Relaxed structures from a DFT study of atomic I adsorbed on Co/Si-terminated CoSi(100) precovered with 7.7 O per nm²

They can include metastable forms and reference structures, such as a clean host or a free molecule. Learned potentials proposed many of the starting structures, and made any amorphous part.

A slab (Co48IO9Si48), relaxed in rev-vdW-DF2 with the first 48 atoms held:
106
Lattice="12.4992 0 0 -3.1248 9.3744 0 0 0 22.5" pbc="T T F"
Co 0 2.219 6
Co 6.25 2.219 6
Co 3.125 5.344 6
Co 9.374 5.344 6
Co 0 8.469 6
Co 6.25 8.469 6
Si 0.983 0 6.055
Si 7.232 0 6.055
Si 4.107 3.125 6.055
Si 10.357 3.125 6.055
Si 0.983 6.25 6.055
Si 7.232 6.25 6.055
Si 4.687 0.58 6.874
Si 10.937 0.58 6.874
Co 2.468 1.562 6.929
Co 8.718 1.562 6.929
Si 1.562 3.704 6.874
Si 7.812 3.704 6.874
Co -0.657 4.687 6.929
Co 5.593 4.687 6.929
Si -1.562 6.829 6.874
Si 4.687 6.829 6.874
Co 2.468 7.812 6.929
Co 8.718 7.812 6.929
Co 4.687 2.468 8.21
Co 10.937 2.468 8.21
Co 1.562 5.593 8.21
Co 7.812 5.593 8.21
Co -1.562 8.718 8.21
Co 4.687 8.718 8.21
Si 0.58 1.562 8.264
Si 6.829 1.562 8.264
Si 3.704 4.687 8.264
Si 9.954 4.687 8.264
Si 0.58 7.812 8.264
Si 6.829 7.812 8.264
Co 5.344 0 9.139
Co 11.594 0 9.139
Si 3.125 0.983 9.084
Si 9.374 0.983 9.084
Co 2.219 3.125 9.139
Co 8.469 3.125 9.139
Si 0 4.107 9.084
Si 6.25 4.107 9.084
Co -0.906 6.25 9.139
Co 5.344 6.25 9.139
Si 3.125 7.232 9.084
Si 9.374 7.232 9.084
Si 0.98 0.033 10.442
Co -0.013 2.247 10.393
Co 6.267 2.222 10.389
Co 3.109 5.349 10.415
Co 9.358 5.344 10.414
Co 0.037 8.484 10.393
Co 6.246 8.484 10.357
Si 4.119 3.097 10.501
Si 10.341 3.111 10.539
Si 0.963 6.231 10.509
Si 7.231 6.305 10.519
Si 7.227 0.048 10.574
Si -1.595 6.837 11.243
Si 10.89 0.524 11.33
Si 4.771 0.583 11.321
Co 2.44 1.569 11.328
Si 1.509 3.698 11.289
Si 7.779 3.67 11.309
Co 5.638 4.657 11.331
Si 4.741 6.806 11.274
Co 8.719 7.851 11.28
Co 8.786 1.525 11.424
Co -0.716 4.677 11.404
Co 2.445 7.783 11.391
Co -1.548 8.748 12.495
Co 4.613 2.39 12.639
Si 3.74 4.66 12.623
Co 7.85 5.768 12.642
Co 4.609 8.539 12.582
Co 11.099 2.437 12.681
Co 1.543 5.538 12.675
Si 0.529 7.813 12.678
Si 0.787 1.555 12.931
Si 9.891 4.795 12.93
Co 2.266 3.273 13.446
Co 8.391 3.29 13.355
Co 5.232 6.09 13.437
Co -1.039 6.452 13.422
Co 11.688 0.214 13.453
Si 3.156 0.851 13.503
Si 9.404 7.336 13.451
Co 2.082 9.278 13.537
Si 9.118 1.053 13.617
Si -0.267 4.128 13.623
Si 6.38 4.227 13.556
Si 3.136 7.015 13.562
Si 6.894 7.401 14.104
O 5.923 8.8 14.057
O 10.562 1.491 14.322
Si 6.249 1.542 14.366
O 1.905 1.621 14.429
O 1.155 4.486 14.389
O -1.564 4.86 14.454
O 7.897 1.767 14.611
O 5.59 3.068 14.568
O 8.362 8.014 14.714
O 2.494 7.846 14.796
I 5.552 6.302 16.061

A slab (Co48IO9Si48), relaxed in rev-vdW-DF2 with the first 48 atoms held:
106
Lattice="12.4992 0 0 -3.1248 9.3744 0 0 0 22.5" pbc="T T F"
Co 0 2.219 6
Co 6.25 2.219 6
Co 3.125 5.344 6
Co 9.374 5.344 6
Co 0 8.469 6
Co 6.25 8.469 6
Si 0.983 0 6.055
Si 7.232 0 6.055
Si 4.107 3.125 6.055
Si 10.357 3.125 6.055
Si 0.983 6.25 6.055
Si 7.232 6.25 6.055
Si 4.687 0.58 6.874
Si 10.937 0.58 6.874
Co 2.468 1.562 6.929
Co 8.718 1.562 6.929
Si 1.562 3.704 6.874
Si 7.812 3.704 6.874
Co -0.657 4.687 6.929
Co 5.593 4.687 6.929
Si -1.562 6.829 6.874
Si 4.687 6.829 6.874
Co 2.468 7.812 6.929
Co 8.718 7.812 6.929
Co 4.687 2.468 8.21
Co 10.937 2.468 8.21
Co 1.562 5.593 8.21
Co 7.812 5.593 8.21
Co -1.562 8.718 8.21
Co 4.687 8.718 8.21
Si 0.58 1.562 8.264
Si 6.829 1.562 8.264
Si 3.704 4.687 8.264
Si 9.954 4.687 8.264
Si 0.58 7.812 8.264
Si 6.829 7.812 8.264
Co 5.344 0 9.139
Co 11.594 0 9.139
Si 3.125 0.983 9.084
Si 9.374 0.983 9.084
Co 2.219 3.125 9.139
Co 8.469 3.125 9.139
Si 0 4.107 9.084
Si 6.25 4.107 9.084
Co -0.906 6.25 9.139
Co 5.344 6.25 9.139
Si 3.125 7.232 9.084
Si 9.374 7.232 9.084
Si 0.984 0.039 10.426
Co 6.268 2.227 10.398
Co 0.003 2.257 10.402
Co 3.103 5.341 10.414
Co 9.354 5.338 10.414
Co 0.051 8.5 10.418
Co 6.246 8.485 10.357
Si 4.116 3.095 10.508
Si 10.348 3.114 10.534
Si 0.959 6.231 10.52
Si 7.227 6.296 10.51
Si 7.233 0.058 10.55
Si -1.596 6.831 11.238
Si 10.892 0.514 11.322
Si 4.784 0.583 11.322
Co 2.457 1.574 11.339
Si 1.522 3.743 11.3
Si 7.783 3.664 11.315
Co 5.622 4.644 11.342
Si 4.749 6.801 11.275
Co 8.702 7.841 11.272
Co 8.798 1.524 11.434
Co -0.691 4.68 11.395
Co 2.442 7.757 11.352
Co -1.58 8.735 12.448
Si 3.727 4.683 12.641
Co 7.833 5.77 12.638
Co 4.642 8.581 12.551
Co 4.597 2.385 12.669
Co 11.107 2.43 12.668
Co 1.516 5.646 12.783
Si 0.531 7.829 12.836
Si 0.756 1.573 12.862
Si 9.883 4.81 12.892
Co 11.711 0.192 13.43
Co 2.258 3.298 13.439
Co 8.422 3.293 13.355
Co -1.066 6.429 13.412
Si 9.408 7.326 13.449
Co 2.41 9.227 13.391
Si 3.095 0.965 13.53
Si 6.388 4.19 13.532
Co 5.249 6.082 13.46
Si 3.173 7.088 13.477
Si 9.195 1.077 13.636
Si -0.288 4.129 13.621
O 5.978 8.813 14.032
Si 6.92 7.401 14.08
O 10.647 1.488 14.338
O 0.623 8.94 14.258
Si 6.421 1.446 14.413
O 1.78 1.618 14.412
O 1.13 4.483 14.399
O -1.593 4.839 14.448
O 5.646 2.942 14.484
O 8.032 1.805 14.687
O 8.377 7.996 14.723
I 5.512 6.327 16.07
